Relaxed surfaces of Ni8Si (I4/mmm)

Miller indices refer to the conventional cell with roughly a = 7.3 Å, c = 3.5 Å. A slab's termination, or an adsorbate's site, needn't be the most stable one. Unless it was free, the lattice is the bulk crystal's, which may come from another functional.

A (301) slab (48 Ni and 6 Si atoms, net moment 16.5 μB), relaxed in PBEsol:
54
Lattice="7.3137 0 0 3.6569 6.3768 0 0 0 23.9864" pbc="T T F"
Ni 2.445 1.425 7.003
Ni 4.869 1.425 7.003
Ni 7.314 1.391 7.038
Ni 6.079 3.531 7.026
Ni 8.548 3.531 7.026
Ni 4.86 5.659 7.016
Ni 7.314 5.666 7.034
Ni 9.768 5.659 7.016
Si 3.657 3.522 7.056
Si 0 0 8.99
Ni 2.426 0.007 8.995
Ni 4.888 0.007 8.995
Ni 3.657 2.129 9.005
Ni 6.104 2.126 9.005
Ni 8.523 2.126 9.005
Ni 2.449 4.267 8.997
Ni 4.865 4.267 8.997
Ni 7.314 4.255 9.005
Ni 1.208 0.735 10.978
Ni 3.657 0.718 11.015
Ni 6.106 0.735 10.978
Ni 2.43 2.853 10.998
Ni 4.884 2.853 10.998
Si 7.314 2.856 10.993
Ni 3.657 4.985 10.987
Ni 6.108 4.974 11.008
Ni 8.519 4.974 11.008
Ni 2.449 1.447 13.008
Ni 4.865 1.447 13.008
Ni 7.314 1.465 12.971
Ni 3.657 3.575 13
Ni 6.108 3.585 12.979
Ni 8.519 3.585 12.979
Ni 4.884 5.707 12.988
Si 7.314 5.703 12.994
Ni 9.744 5.707 12.988
Ni 2.447 0.057 14.981
Ni 4.866 0.057 14.981
Ni 7.314 0.054 14.982
Si 3.657 2.183 14.997
Ni 6.082 2.176 14.991
Ni 8.545 2.176 14.991
Ni 4.865 4.293 14.99
Ni 7.314 4.305 14.981
Ni 9.763 4.293 14.99
Ni 3.657 0.792 16.948
Si 3.657 5.038 16.93
Ni 1.212 0.758 16.984
Ni 6.102 0.758 16.984
Ni 2.454 2.9 16.971
Ni 4.86 2.9 16.971
Ni 7.314 2.894 16.952
Ni 6.079 5.029 16.96
Ni 8.548 5.029 16.96

A (110) slab (16 Ni and 2 Si atoms, net moment 5.5 μB), relaxed in PBEsol with the first 6 atoms held:
18
Lattice="3.4827 0 0 1.7414 5.1716 0 0 0 22.6168" pbc="T T F"
Ni 1.741 1.717 10.445
Ni 3.483 3.455 10.445
Ni 0 0 10.455
Si 1.741 0 12.162
Ni 3.483 1.706 12.162
Ni 1.741 3.465 12.162
Ni 1.741 1.6 6.957
Ni 3.483 3.572 6.957
Si 0 0 7.104
Ni 1.741 0 8.742
Ni 3.483 1.746 8.674
Ni 1.741 3.426 8.674
Ni 0 0 13.907
Ni 1.741 1.713 13.892
Ni 3.483 3.459 13.892
Ni 1.741 0 15.589
Ni 3.483 1.729 15.567
Ni 1.741 3.442 15.567

A (411) slab (56 Ni and 7 Si atoms, net moment 19.8 μB), relaxed in PBEsol with the first 21 atoms held:
63
Lattice="7.3509 0 0 1.1633 8.0166 0 0 0 24.539" pbc="T T F"
Ni 2.401 5.98 10.673
Ni 4.846 5.969 10.678
Ni 7.306 5.977 10.684
Ni 1.193 3.92 11.221
Ni 3.638 3.909 11.226
Ni 6.084 3.912 11.215
Ni 2.438 1.882 11.748
Si 4.876 1.872 11.74
Ni 7.314 1.863 11.732
Ni 2.371 7.841 12.258
Ni 4.831 7.849 12.265
Ni 7.277 7.852 12.253
Ni 1.163 5.781 12.807
Ni 3.609 5.784 12.796
Ni 6.069 5.792 12.802
Si 2.401 3.744 13.321
Ni 4.839 3.735 13.313
Ni 7.314 3.754 13.329
Ni 1.193 1.704 13.845
Ni 3.638 1.707 13.834
Ni 6.084 1.697 13.839
Ni 1.149 4.238 7.085
Ni 3.748 4.372 7.111
Si 6.127 4.132 7.164
Ni 4.889 2.212 7.57
Ni 7.343 2.193 7.551
Ni 2.448 2.261 7.567
Ni 1.227 0.178 8.07
Ni 3.666 0.178 8.073
Ni 6.138 0.169 8.086
Ni 6.034 6.113 8.418
Ni 1.196 6.173 8.53
Si 3.627 6.182 8.578
Ni 2.433 4.134 9.106
Ni 7.332 4.118 9.144
Ni 4.874 4.102 9.152
Ni 1.21 2.044 9.642
Ni 3.662 2.04 9.657
Ni 6.111 2.028 9.658
Ni 6.069 7.997 10.15
Si 1.162 8.011 10.153
Ni 3.595 8.01 10.157
Ni 1.135 7.667 14.38
Ni 3.59 7.68 14.377
Ni 6.044 7.668 14.383
Ni 2.366 5.618 14.879
Ni 4.843 5.631 14.882
Si 7.274 5.631 14.884
Ni 1.174 3.551 15.403
Ni 3.609 3.557 15.395
Ni 6.069 3.565 15.398
Ni 2.425 1.499 16.049
Ni 4.848 1.506 16.015
Ni 7.309 1.511 15.993
Si 4.803 7.505 16.422
Ni 2.366 7.495 16.478
Ni 7.254 7.486 16.47
Ni 1.124 5.468 16.938
Ni 3.609 5.494 16.959
Ni 6.05 5.484 16.964
Ni 2.383 3.482 17.421
Ni 4.834 3.47 17.421
Ni 7.269 3.453 17.428

A (211) slab (40 Ni and 5 Si atoms, net moment 14 μB), relaxed in PBEsol:
45
Lattice="5.4569 0 0 -1.6671 7.1594 0 0 0 25.1189" pbc="T T F"
Ni 2.138 1.74 7.114
Ni 1.524 4.143 7.1
Ni 1.008 6.483 7.109
Ni 0.525 0.11 7.81
Ni -0.029 2.503 7.782
Si -0.556 4.877 7.865
Ni 3.291 3.279 8.526
Ni 2.751 5.642 8.519
Ni 3.836 0.867 8.561
Ni 1.626 1.63 9.397
Ni 1.084 4.013 9.41
Ni 0.511 6.407 9.404
Ni 4.887 2.376 10.176
Ni 4.333 4.788 10.173
Si 3.781 7.159 10.176
Ni 3.286 0.77 10.978
Ni 2.726 3.144 10.988
Ni 2.166 5.542 10.965
Ni 1.06 1.519 11.752
Ni 0.516 3.9 11.767
Ni -0.038 6.298 11.757
Ni 3.234 7.065 12.541
Si 4.346 2.282 12.559
Ni 3.79 4.659 12.578
Ni 2.718 0.665 13.352
Ni 2.174 3.046 13.367
Ni 1.605 5.427 13.362
Ni 0.508 1.421 14.131
Ni -0.052 3.795 14.141
Ni -0.599 6.183 14.154
Ni 3.804 2.189 14.943
Si 3.243 4.566 14.943
Ni 2.691 6.936 14.946
Ni 2.15 0.552 15.709
Ni 1.608 2.935 15.722
Ni 1.056 5.318 15.715
Ni -0.057 1.286 16.593
Ni -0.602 3.698 16.558
Ni -1.184 6.082 16.6
Ni 3.263 2.062 17.337
Ni 2.709 4.455 17.309
Si 2.123 6.848 17.254
Ni 1.71 0.422 18.019
Ni 1.096 2.825 18.005
Ni 0.559 5.241 18.01
